Relaxed structures: Pm-3m LaB6(111) on P63/mmc NiSb(10-10)

4 cells of LaB6(111) on 6 of NiSb(10-10), with [1-21] along [0001]; the film is strained by +0.4% and +0.1% in the plane and −0.2% along its normal. The learned potential PET-MAD placed the film on the substrate, for up to three pairs of terminations. DFT then relaxed up to 6 Å on each side of the interface, with the rest of the substrate held and the rest of the film rigid, and the same atoms of each slab alone.

The interface (120 B, 20 La, 48 Ni and 48 Sb atoms), relaxed in r2SCAN+rVV10:
236
Lattice="0 10.203 0 -11.7445 0 0 0 0 38.4" pbc="T T F"
Sb -7.829 1.274 6.887
Sb -3.914 1.274 6.887
Sb 0.001 1.274 6.887
Sb -7.829 6.376 6.887
Sb -3.914 6.376 6.887
Sb 0.001 6.376 6.887
Ni -9.788 0.03 8.048
Ni -5.873 0.03 8.048
Ni -1.959 0.03 8.048
Ni -9.787 2.518 8.046
Ni -5.872 2.518 8.046
Ni -1.957 2.518 8.046
Ni -9.788 5.131 8.048
Ni -5.873 5.131 8.048
Ni -1.959 5.131 8.048
Ni -9.787 7.62 8.046
Ni -5.872 7.62 8.046
Ni -1.957 7.62 8.046
Sb -7.83 3.825 8.971
Sb -3.916 3.825 8.971
Sb -0.001 3.825 8.971
Sb -7.83 8.927 8.971
Sb -3.916 8.927 8.971
Sb -0.001 8.927 8.971
Sb -9.787 1.275 10.247
Sb -5.872 1.275 10.247
Sb -1.958 1.275 10.247
Sb -9.787 6.377 10.247
Sb -5.872 6.377 10.247
Sb -1.958 6.377 10.247
Ni -7.829 2.559 11.321
Ni -3.914 2.559 11.321
Ni 0 2.559 11.321
Ni -7.83 5.094 11.32
Ni -3.915 5.094 11.32
Ni -0.001 5.094 11.32
Ni -7.829 7.66 11.321
Ni -3.914 7.66 11.321
Ni 0 7.66 11.321
Ni -7.83 10.195 11.32
Ni -3.915 10.195 11.32
Ni -0.001 10.195 11.32
Sb -9.787 3.826 12.441
Sb -5.872 3.826 12.441
Sb -1.957 3.826 12.441
Sb -9.787 8.928 12.441
Sb -5.872 8.928 12.441
Sb -1.957 8.928 12.441
Sb -7.83 1.275 13.571
Sb -3.915 1.275 13.571
Sb 0 1.275 13.571
Sb -7.83 6.377 13.571
Sb -3.915 6.377 13.571
Sb 0 6.377 13.571
Ni -9.793 0.001 14.691
Ni -1.955 0.004 14.726
Ni -1.953 2.542 14.691
Ni -9.805 2.553 14.693
Ni -5.862 2.55 14.684
Ni -9.797 5.101 14.725
Ni -5.867 5.099 14.715
Ni -1.956 5.109 14.685
Ni -9.808 7.645 14.675
Ni -5.854 7.645 14.672
Ni -1.952 7.662 14.703
Ni -5.867 10.201 14.69
Sb -7.833 8.876 15.717
Sb -7.831 3.815 15.787
Sb -3.893 3.815 15.778
Sb -0.025 3.829 15.81
Sb -11.738 8.938 15.841
Sb -3.916 8.933 15.827
Sb -9.821 1.254 16.99
Sb -5.843 1.255 16.981
Sb -1.951 1.272 17.044
Sb -9.808 6.384 17.01
Sb -5.868 6.384 16.995
Sb -1.953 6.365 16.996
Ni -7.826 10.201 17.814
Ni -7.829 2.539 17.994
Ni -3.927 2.567 18.027
Ni -7.837 5.107 17.99
Ni -3.909 5.098 17.951
Ni -0.028 5.096 18.025
Ni -7.827 7.654 17.989
Ni -0.005 2.573 18.053
Ni -11.719 7.674 18.075
Ni -3.939 7.668 18.055
Ni -11.726 10.195 18.119
Ni -3.919 10.197 18.089
Sb -5.891 3.834 19.039
Sb -9.766 3.819 19.055
Sb -1.998 3.809 19.089
Sb -1.961 8.895 19.13
Sb -9.666 8.974 19.099
Sb -5.963 8.974 19.078
B -7.752 0.832 21.22
B -9.847 4.518 21.25
B -5.637 4.506 21.23
B -8.623 9.611 21.182
B -6.885 9.604 21.177
B -1.87 0.852 21.308
B -11.553 4.577 21.332
B -3.929 4.568 21.314
B -4.779 5.947 21.251
B -10.71 5.952 21.256
B -2.735 9.666 21.285
B -1.01 9.672 21.287
La -7.75 6.665 21.422
La -10.706 1.54 21.536
La -4.786 1.553 21.513
La -1.872 6.562 21.578
B -7.746 2.265 22.056
B -1.871 2.267 22.119
B -8.62 3.793 22.12
B -6.862 3.79 22.121
B -2.752 3.787 22.15
B -0.993 3.783 22.144
B -10.681 7.377 22.074
B -4.813 7.376 22.068
B -11.549 8.887 22.105
B -9.789 8.899 22.145
B -5.708 8.897 22.139
B -3.947 8.889 22.105
B -8.623 2.738 23.535
B -6.864 2.736 23.533
B -9.798 7.841 23.54
B -5.696 7.841 23.537
B -3.934 7.849 23.541
B -11.562 7.851 23.544
B -2.756 2.744 23.568
B -0.989 2.745 23.57
B -7.743 4.264 23.568
B -1.869 4.267 23.596
B -10.693 9.371 23.574
B -4.805 9.371 23.571
La -10.665 4.945 24.03
La -4.824 4.946 24.024
La -7.746 10.047 23.987
La -1.876 10.05 24.043
B -10.681 0.53 24.525
B -4.811 0.53 24.524
B -11.557 2.057 24.514
B -9.799 2.056 24.505
B -5.69 2.054 24.504
B -3.933 2.056 24.513
B -7.745 5.631 24.521
B -1.873 5.636 24.529
B -8.624 7.157 24.505
B -6.869 7.158 24.503
B -2.756 7.162 24.506
B -0.994 7.163 24.507
B -9.795 1.048 25.948
B -5.695 1.047 25.949
B -10.676 2.577 25.947
B -4.815 2.577 25.946
B -8.628 6.15 25.949
B -6.862 6.152 25.948
B -2.757 6.154 25.95
B -7.746 7.68 25.942
B -1.875 7.683 25.945
B -11.561 1.05 25.954
B -3.929 1.05 25.953
B -0.99 6.156 25.95
La -7.746 3.257 26.442
La -1.874 3.257 26.442
La -10.682 8.359 26.442
La -4.81 8.359 26.442
B -8.605 0.374 26.909
B -6.885 0.371 26.91
B -2.733 0.374 26.909
B -1.013 0.371 26.91
B -10.682 3.938 26.918
B -4.81 3.938 26.918
B -11.541 5.476 26.909
B -9.821 5.473 26.91
B -5.669 5.476 26.909
B -3.949 5.473 26.91
B -7.746 9.039 26.918
B -1.874 9.039 26.918
B -7.747 0.876 28.365
B -1.875 0.876 28.365
B -11.562 4.452 28.36
B -9.804 4.451 28.361
B -5.69 4.452 28.36
B -3.932 4.451 28.361
B -10.684 5.977 28.365
B -4.811 5.977 28.365
B -8.626 9.553 28.36
B -6.868 9.552 28.361
B -2.754 9.553 28.36
B -0.996 9.552 28.361
La -10.678 1.551 28.778
La -4.806 1.551 28.778
La -7.742 6.652 28.778
La -1.87 6.652 28.778
B -7.745 2.255 29.332
B -1.873 2.255 29.332
B -8.615 3.762 29.334
B -6.878 3.761 29.332
B -2.743 3.762 29.334
B -1.006 3.761 29.332
B -10.682 7.356 29.332
B -4.809 7.356 29.332
B -11.552 8.864 29.334
B -9.814 8.863 29.332
B -5.679 8.864 29.334
B -3.942 8.863 29.332
B -8.607 2.76 30.814
B -6.881 2.759 30.813
B -2.735 2.76 30.814
B -1.008 2.759 30.813
B -7.745 4.252 30.819
B -1.873 4.252 30.819
B -11.543 7.861 30.814
B -9.817 7.86 30.813
B -5.671 7.861 30.814
B -3.945 7.86 30.813
B -10.681 9.354 30.819
B -4.809 9.354 30.819
La -10.69 4.955 31.132
La -4.817 4.955 31.132
La -7.754 10.056 31.132
La -1.881 10.056 31.132
B -10.678 0.622 31.538
B -4.806 0.622 31.538
B -11.488 2.019 31.536
B -9.872 2.02 31.541
B -5.615 2.019 31.536
B -4 2.02 31.541
B -7.742 5.724 31.538
B -1.87 5.724 31.538
B -8.552 7.12 31.536
B -6.936 7.121 31.541
B -2.679 7.12 31.536
B -1.063 7.121 31.541

The strained slab of Pm-3m LaB6(111) alone (120 B and 20 La atoms), relaxed in r2SCAN+rVV10:
140
Lattice="0 10.203 0 -11.7445 0 0 0 0 24" pbc="T T F"
B -7.751 0.78 6.877
B -1.878 0.779 6.877
B -11.494 4.476 6.868
B -9.878 4.476 6.869
B -5.622 4.476 6.868
B -4.006 4.476 6.869
B -10.687 5.881 6.877
B -4.814 5.881 6.877
B -8.558 9.577 6.868
B -6.942 9.577 6.869
B -2.686 9.577 6.868
B -1.07 9.577 6.869
La -10.686 1.552 7.308
La -4.814 1.551 7.309
La -7.75 6.653 7.308
La -1.878 6.653 7.308
B -7.75 2.233 7.644
B -1.878 2.233 7.644
B -8.622 3.751 7.64
B -6.878 3.75 7.639
B -2.75 3.751 7.64
B -1.006 3.75 7.639
B -10.686 7.334 7.644
B -4.814 7.334 7.644
B -11.558 8.852 7.64
B -9.814 8.852 7.639
B -5.686 8.852 7.64
B -3.942 8.852 7.639
B -8.632 2.74 9.1
B -6.868 2.739 9.099
B -2.76 2.74 9.1
B -0.996 2.739 9.099
B -7.75 4.269 9.099
B -1.878 4.269 9.099
B -11.568 7.841 9.1
B -9.804 7.84 9.099
B -5.696 7.841 9.1
B -3.932 7.84 9.099
B -10.686 9.371 9.099
B -4.814 9.371 9.099
La -10.687 4.96 9.659
La -4.814 4.96 9.659
La -7.75 10.062 9.659
La -1.878 10.062 9.659
B -10.686 0.523 10.079
B -4.814 0.523 10.079
B -11.57 2.061 10.08
B -9.802 2.062 10.08
B -5.698 2.061 10.079
B -3.93 2.062 10.08
B -7.75 5.625 10.079
B -1.877 5.625 10.079
B -8.634 7.162 10.079
B -6.866 7.163 10.08
B -2.761 7.162 10.079
B -0.994 7.163 10.08
B -11.569 1.041 11.517
B -9.802 1.042 11.517
B -5.697 1.041 11.517
B -3.93 1.042 11.517
B -10.686 2.572 11.518
B -4.814 2.572 11.518
B -8.633 6.142 11.517
B -6.866 6.143 11.517
B -2.76 6.142 11.517
B -0.994 6.143 11.517
B -7.75 7.673 11.518
B -1.878 7.673 11.518
La -7.75 3.25 12.012
La -1.878 3.25 12.012
La -10.686 8.352 12.012
La -4.814 8.352 12.012
B -8.609 0.367 12.479
B -6.889 0.364 12.48
B -2.737 0.367 12.479
B -1.017 0.364 12.48
B -10.686 3.93 12.487
B -4.814 3.93 12.487
B -11.545 5.469 12.479
B -9.825 5.465 12.48
B -5.673 5.469 12.479
B -3.953 5.465 12.48
B -7.75 9.032 12.487
B -1.878 9.032 12.487
B -7.751 0.868 13.935
B -1.879 0.868 13.935
B -11.566 4.444 13.93
B -9.808 4.444 13.931
B -5.694 4.444 13.93
B -3.936 4.444 13.931
B -10.688 5.97 13.935
B -4.815 5.97 13.935
B -8.63 9.546 13.93
B -6.872 9.545 13.931
B -2.758 9.546 13.93
B -1 9.545 13.931
La -10.682 1.544 14.348
La -4.81 1.544 14.348
La -7.746 6.645 14.348
La -1.874 6.645 14.348
B -7.749 2.248 14.902
B -1.877 2.248 14.902
B -8.619 3.755 14.904
B -6.882 3.754 14.902
B -2.747 3.755 14.904
B -1.01 3.754 14.902
B -10.685 7.349 14.902
B -4.813 7.349 14.902
B -11.555 8.856 14.904
B -9.818 8.856 14.902
B -5.683 8.856 14.904
B -3.946 8.856 14.902
B -8.611 2.753 16.384
B -6.885 2.752 16.383
B -2.739 2.753 16.384
B -1.012 2.752 16.383
B -7.749 4.245 16.389
B -1.876 4.245 16.389
B -11.547 7.854 16.384
B -9.821 7.853 16.383
B -5.675 7.854 16.384
B -3.949 7.853 16.383
B -10.685 9.347 16.389
B -4.812 9.347 16.389
La -10.694 4.948 16.702
La -4.821 4.948 16.702
La -7.758 10.049 16.702
La -1.885 10.049 16.702
B -10.682 0.615 17.108
B -4.81 0.615 17.108
B -11.492 2.011 17.106
B -9.876 2.013 17.111
B -5.619 2.011 17.106
B -4.003 2.013 17.111
B -7.746 5.717 17.108
B -1.874 5.717 17.108
B -8.556 7.113 17.106
B -6.94 7.114 17.111
B -2.683 7.113 17.106
B -1.067 7.114 17.111
